Relaxed surfaces of SiBe2C2 (P-4m2)

Miller indices refer to the conventional cell with roughly a = 3.0 Å, c = 4.5 Å. A slab's termination, or an adsorbate's site, needn't be the most stable one. Unless it was free, the lattice is the bulk crystal's, which may come from another functional.

A (101) slab (12 Be, 12 C and 6 Si atoms), relaxed in r2SCAN+rVV10 with the first 10 atoms held:
30
Lattice="3.006 0 0 0 5.3923 0 0 0 27.4457" pbc="T T F"
Si 0 0.365 11.851
Be 1.503 3.061 11.851
C 0 3.95 12.448
C 1.503 1.335 12.503
Be 0 2.224 13.099
Be 1.503 1.386 14.347
Si 0 4.082 14.347
C 0 2.274 14.943
C 1.503 5.052 14.998
Be 0 0.548 15.595
Si 0 3.653 6.857
Be 1.503 1.168 7.008
C 1.503 4.733 7.326
C 0 1.904 7.486
Be 0 0.183 8.037
Si 0 2.039 9.378
Be 1.503 4.749 9.352
C 0 0.22 9.916
C 1.503 3.027 9.984
Be 0 3.905 10.623
Si 0 2.396 16.883
Be 1.503 5.101 16.853
C 0 0.623 17.453
C 1.503 3.368 17.469
Be 0 4.329 18.114
Be 1.503 3.458 19.339
Si 0 0.719 19.571
C 0 4.335 19.875
C 1.503 1.782 20.076
Be 0 2.763 20.591

A (101) slab (12 Be, 12 C and 6 Si atoms), relaxed in r2SCAN+rVV10 with the first 10 atoms held:
30
Lattice="3.006 0 0 0 5.3923 0 0 0 27.4457" pbc="T T F"
Si 0 0.365 11.851
Be 1.503 3.061 11.851
C 0 3.95 12.448
C 1.503 1.335 12.503
Be 0 2.224 13.099
Be 1.503 1.386 14.347
Si 0 4.082 14.347
C 0 2.274 14.943
C 1.503 5.052 14.998
Be 0 0.548 15.595
Si 0 3.65 6.855
Be 1.503 1.166 7.006
C 1.503 4.731 7.327
C 0 1.903 7.487
Be 0 0.182 8.039
Si 0 2.04 9.378
Be 1.503 4.748 9.353
C 0 0.221 9.917
C 1.503 3.028 9.985
Be 0 3.905 10.624
Si 0 2.393 16.881
Be 1.503 5.103 16.855
C 0 0.619 17.456
C 1.503 3.367 17.468
Be 0 4.325 18.109
Be 1.503 3.366 19.295
Si 0 0.71 19.583
C 0 4.307 19.884
C 1.503 1.752 20.107
Be 0 2.734 20.625

A (100) slab (20 Be, 20 C and 10 Si atoms), relaxed in r2SCAN+rVV10:
50
Lattice="3.006 0 0 0 8.9534 0 0 0 28.7498" pbc="T T F"
C 1.503 1.166 6.788
Be 0 2.392 6.937
Si 0 0.192 7.193
C 0 3.171 8.425
Be 1.503 6.933 8.417
C 0 7.809 8.389
Be 1.503 2.267 8.461
Si 0 4.434 9.71
C 1.503 5.648 9.71
Be 0 6.666 9.834
C 1.503 1.111 9.932
Be 0 2.21 9.915
Si 0 8.948 9.99
Be 1.503 6.683 11.349
Be 1.503 2.251 11.389
C 0 3.308 11.356
C 0 7.729 11.391
Si 0 4.448 12.835
C 1.503 5.616 12.842
C 1.503 1.141 12.89
Be 0 2.217 12.877
Be 0 6.681 12.869
Si 0 8.925 12.907
Be 1.503 2.213 14.386
C 0 3.28 14.366
Be 1.503 6.69 14.364
C 0 7.757 14.384
Si 0 4.449 15.842
C 1.503 1.139 15.908
Be 0 2.204 15.881
C 1.503 5.618 15.86
Be 0 6.694 15.873
Si 0 8.924 15.915
Be 1.503 2.206 17.4
C 0 3.252 17.358
Be 1.503 6.728 17.361
C 0 7.785 17.394
Si 0 4.472 18.76
C 1.503 5.588 18.818
Be 0 6.687 18.835
Be 0 2.189 18.916
C 1.503 1.172 19.04
Si 0 8.911 19.04
Be 1.503 2.456 20.333
Be 1.503 6.744 20.288
C 0 7.648 20.325
C 0 3.332 20.361
Si 0 4.668 21.557
Be 0 6.869 21.813
C 1.503 5.642 21.962

A (201) slab (16 Be, 16 C and 8 Si atoms), relaxed in r2SCAN+rVV10 with the first 14 atoms held:
40
Lattice="3.006 0 0 0 9.4446 0 0 0 25.1186" pbc="T T F"
C 1.503 8.639 10.794
Be 0 0.209 11.134
Be 1.503 4.931 11.134
C 0 5.945 11.475
Si 0 2.33 11.847
C 1.503 3.438 12.219
Be 0 4.452 12.559
Be 1.503 9.175 12.559
C 0 0.744 12.9
Si 0 6.574 13.272
C 1.503 7.682 13.644
Be 1.503 3.974 13.984
Be 0 8.696 13.984
C 0 4.988 14.325
Be 1.503 3.028 6.757
Be 0 1.078 7.211
C 0 2.756 7.154
C 1.503 9.377 7.57
Si 0 8.394 7.866
Be 1.503 5.986 8.466
C 0 6.828 8.695
Si 0 3.175 8.943
C 1.503 4.386 9.299
Be 1.503 0.791 9.686
Be 0 5.303 9.703
C 0 1.688 10.082
Si 0 7.511 10.499
Si 0 1.406 14.645
C 1.503 2.445 15.028
Be 0 3.514 15.38
Be 1.503 8.217 15.447
C 0 9.225 15.771
Si 0 5.575 16.275
C 1.503 6.757 16.561
Be 1.503 3.119 16.769
Be 0 7.675 16.837
C 0 3.964 17.081
Si 0 0.692 17.371
C 1.503 1.544 17.994
Be 0 2.745 18.24

A (112) slab (14 Be, 14 C and 7 Si atoms), relaxed in r2SCAN+rVV10:
35
Lattice="4.2511 0 0 0 6.1735 0 0 0 23.0359" pbc="T T F"
Be 2.308 0.111 6.744
C 3.105 1.65 6.872
C 3.352 4.915 6.928
Si 3.95 3.225 7.046
Be 4.204 0.309 7.104
C 1.102 0.202 8.397
Si 2.083 1.76 8.422
C 1.053 3.351 8.417
Be 0.1 4.888 8.435
Be 2.177 4.875 8.379
C 3.182 4.908 9.941
Si 4.227 0.315 9.991
C 3.186 1.9 10.013
Be 2.126 3.404 9.964
Be 4.239 3.411 9.979
Be 2.128 1.942 11.518
Be 4.249 1.942 11.518
C 1.061 3.451 11.479
Si 2.127 5.029 11.518
C 1.061 0.433 11.557
C 3.186 1.984 13.023
Si 4.227 3.569 13.045
Be 2.126 0.48 13.072
Be 4.239 0.474 13.056
C 3.182 5.15 13.095
C 1.053 0.533 14.619
Si 2.083 2.124 14.614
C 1.102 3.683 14.639
Be 0.1 5.17 14.601
Be 2.177 5.183 14.657
Be 4.204 3.576 15.932
Si 3.95 0.659 15.99
C 3.352 5.143 16.108
C 3.105 2.235 16.164
Be 2.308 3.773 16.292
